Relaxed structures from a DFT study of the (21-31) twin boundary in hcp Os

They can include metastable forms and reference structures, such as a clean host or a free molecule. Learned potentials proposed many of the starting structures, and made any amorphous part.

One form of the boundary (Os52), relaxed in r2SCAN:
{"group": "P2_1", "cell": {"a": 5.113, "b": 23.465, "c": 6.413, "beta": 103.04}, "sites": [["Os", "2a", 0.0078, 0.8144, 0.2093], ["Os", "2a", 0.0158, 0.4414, 0.2173], ["Os", "2a", 0.0439, 0.6209, 0.5413], ["Os", "2a", 0.0619, 0.1243, 0.0697], ["Os", "2a", 0.0859, 0.7317, 0.9524], ["Os", "2a", 0.1119, 0.007, 0.4869], ["Os", "2a", 0.1218, 0.8304, 0.8019], ["Os", "2a", 0.1343, 0.4297, 0.8322], ["Os", "2a", 0.1732, 0.5518, 0.248], ["Os", "2a", 0.1901, 0.1958, 0.7714], ["Os", "2a", 0.1965, 0.7353, 0.5651], ["Os", "2a", 0.2121, 0.0119, 0.099], ["Os", "2a", 0.2516, 0.3654, 0.527], ["Os", "2a", 0.2551, 0.8954, 0.5078], ["Os", "2a", 0.2755, 0.5442, 0.854], ["Os", "2a", 0.3012, 0.2004, 0.3851], ["Os", "2a", 0.3185, 0.6634, 0.2697], ["Os", "2a", 0.3402, 0.0827, 0.8013], ["Os", "2a", 0.351, 0.8994, 0.1219], ["Os", "2a", 0.355, 0.3628, 0.15], ["Os", "2a", 0.403, 0.4756, 0.5607], ["Os", "2a", 0.4236, 0.6542, 0.8835], ["Os", "2a", 0.4367, 0.2649, 0.0826], ["Os", "2a", 0.4423, 0.0893, 0.4122], ["Os", "2a", 0.4925, 0.9708, 0.8306], ["Os", "2a", 0.4975, 0.2802, 0.6843]]}

One form of the boundary (Os56), relaxed in r2SCAN:
{"group": "P2_1/m", "cell": {"a": 5.113, "b": 25.307, "c": 6.413, "beta": 103.04}, "sites": [["Os", "2e", 0.1475, 0.25, 0.0962], ["Os", "2e", 0.2291, 0.25, 0.7001], ["Os", "4f", 0.0236, 0.6427, 0.9384], ["Os", "4f", 0.0638, 0.5317, 0.3526], ["Os", "4f", 0.0899, 0.1358, 0.6733], ["Os", "4f", 0.1421, 0.7023, 0.64], ["Os", "4f", 0.1673, 0.5376, 0.9633], ["Os", "4f", 0.2165, 0.0729, 0.3807], ["Os", "4f", 0.2517, 0.704, 0.252], ["Os", "4f", 0.3001, 0.6004, 0.6697], ["Os", "4f", 0.3184, 0.0674, 0.9915], ["Os", "4f", 0.3652, 0.1771, 0.4067], ["Os", "4f", 0.404, 0.6052, 0.2776], ["Os", "4f", 0.4494, 0.0028, 0.696], ["Os", "4f", 0.4657, 0.1711, 0.0193]]}

The cleaved cell (Os52), relaxed in r2SCAN:
52
Lattice="5.1125 0 0 -1.4467 6.2481 0 0 0 36.4652" pbc="T T F"
Os 1.967 1.519 6.936
Os 4.538 1.846 7.522
Os -0.938 5.734 7.737
Os 1.624 5.962 8.343
Os 2.727 3.528 8.465
Os 0.136 3.828 9.201
Os 1.238 1.414 9.386
Os 3.788 1.692 10.095
Os 3.451 5.514 10.265
Os 0.901 5.808 10.981
Os 1.982 3.382 11.116
Os -0.568 3.67 11.828
Os 0.516 1.23 12.012
Os 3.068 1.543 12.723
Os 2.723 5.338 12.884
Os 0.165 5.628 13.644
Os 1.232 3.201 13.761
Os 3.798 3.499 14.496
Os -0.215 1.053 14.619
Os 2.312 1.353 15.306
Os 2.033 5.197 15.583
Os -0.512 5.482 16.289
Os 0.532 3.074 16.385
Os 3.075 3.288 17.087
Os 4.148 0.935 17.152
Os 1.641 1.23 17.905
Os 1.382 4.942 18.276
Os -0.987 4.274 19.076
Os 4.69 0.512 19.448
Os 0.942 2.717 20.14
Os 2.072 0.301 20.221
Os 3.562 2.408 20.953
Os 2.43 4.815 21.063
Os -0.11 4.568 21.823
Os 0.243 0.732 22.036
Os 2.795 0.44 22.742
Os 1.695 2.875 22.821
Os 4.247 2.582 23.564
Os 3.158 5.017 23.723
Os 0.603 4.711 24.437
Os 0.966 0.912 24.642
Os 3.521 0.617 25.36
Os 2.438 3.05 25.484
Os -0.121 2.756 26.213
Os 3.885 5.18 26.371
Os 1.336 4.905 27.078
Os 1.676 1.068 27.27
Os 4.267 0.771 27.996
Os 3.164 3.204 28.123
Os 0.604 2.974 28.728
Os -0.478 5.338 28.941
Os 2.063 5.008 29.529

The cleaved cell (Os52), relaxed in r2SCAN:
52
Lattice="5.1125 0 0 -1.4467 6.2481 0 0 0 36.4652" pbc="T T F"
Os 4.524 1.807 7.185
Os -0.921 5.694 7.31
Os 1.666 5.996 7.942
Os 2.75 3.582 8.096
Os 0.181 3.809 8.784
Os 1.248 1.426 8.889
Os 3.784 1.672 9.646
Os 3.465 5.475 9.798
Os 0.897 5.805 10.542
Os 1.996 3.37 10.684
Os -0.556 3.67 11.41
Os 0.526 1.231 11.546
Os 3.082 1.532 12.286
Os 2.732 5.33 12.448
Os 0.169 5.624 13.192
Os 1.241 3.192 13.328
Os 3.807 3.491 14.058
Os -0.205 1.046 14.172
Os 2.322 1.347 14.868
Os 2.039 5.186 15.136
Os 0.539 3.066 15.943
Os -0.508 5.475 15.85
Os 4.153 0.928 16.704
Os 3.082 3.284 16.65
Os 1.643 1.227 17.465
Os 1.374 4.938 17.842
Os 4.103 4.293 18.648
Os 4.658 0.531 19.006
Os 0.915 2.728 19.697
Os 2.04 0.309 19.783
Os 3.531 2.424 20.517
Os 2.402 4.833 20.621
Os -0.138 4.578 21.384
Os 0.214 0.748 21.595
Os 2.767 0.453 22.299
Os 1.662 2.888 22.383
Os 4.215 2.592 23.131
Os 3.131 5.031 23.29
Os 0.58 4.727 24.006
Os 0.933 0.927 24.174
Os 3.488 0.634 24.925
Os 2.404 3.072 25.044
Os -0.152 2.767 25.778
Os 3.865 5.209 25.923
Os 1.32 4.876 26.668
Os 1.639 1.073 26.823
Os 4.212 0.829 27.57
Os 3.147 3.21 27.679
Os 0.605 2.984 28.366
Os -0.48 5.398 28.523
Os 2.046 5.096 29.154
Os 2.379 1.21 29.28
